Relaxed structures from a DFT study of gaseous [GaI3]2; name: gallium triiodide dimer

They can include metastable forms and fragments. An ion may have rearranged or come apart. Learned potentials proposed many of the starting structures.

The neutral form of (GaI3)2 (2 Ga and 6 I atoms, singlet), relaxed in ωB97X-D3(BJ):
8
pbc="F F F"
Ga 1.244 -0.006 -1.179
I 2.122 -1.558 -2.868
I 2.182 2.238 -0.857
I -1.356 0.191 -1.449
Ga -1.261 -0.08 1.156
I -1.078 2.142 2.181
I 1.101 -1.216 1.142
I -2.953 -1.71 1.872

The cation of (GaI3)2 (2 Ga and 6 I atoms, charge +1, doublet), relaxed in ωB97X-D3(BJ):
8
pbc="F F F"
Ga 1.134 -0.194 -1.165
I 2.503 -1.1 -2.938
I 1.711 2.176 -0.41
I -1.435 -0.119 -1.548
Ga -1.243 -0.218 1.041
I -0.567 2.154 1.696
I 0.996 -1.538 1.055
I -3.1 -1.16 2.268

The anion of (GaI3)2 (2 Ga and 6 I atoms, charge -1, doublet), relaxed in ωB97X-D3(BJ):
8
pbc="F F F"
Ga 0.866 0.605 -0.786
I 0.128 2.992 -0.771
I 3.071 0.199 0.319
I 0.582 -0.554 -2.982
Ga -0.866 -0.604 0.786
I -0.117 -2.988 0.784
I -3.069 -0.215 -0.33
I -0.594 0.565 2.978
